Relaxed structures from a DFT study of a free-standing (110) film of 9 cation layers cut from rock salt (Fm-3m) AlN; bare

They can include metastable forms, forms that only their symmetry keeps from distorting, and reference structures, such as a clean host or a free molecule. Many lattices were held, and may come from another functional. Learned potentials proposed many of the starting structures, and made any amorphous part.

A film (9 Al and 9 N atoms), relaxed in r2SCAN+rVV10:
18
Lattice="2.8496 0 0 0 4.0299 0 0 0 25.3" pbc="T T F"
N 1.423 4.029 6.992
Al 1.423 2.014 7.08
Al 2.848 4.029 8.283
N 2.848 2.014 8.36
Al 1.423 2.014 9.833
N 1.423 4.029 9.81
N 2.848 2.014 11.223
Al 2.848 4.029 11.212
N 1.423 4.029 12.65
Al 1.423 2.014 12.65
N 2.847 2.014 14.077
Al 2.847 4.029 14.088
Al 1.423 2.014 15.467
N 1.423 4.029 15.49
N 2.847 2.014 16.94
Al 2.847 4.029 17.017
Al 1.422 2.014 18.22
N 1.422 4.029 18.308
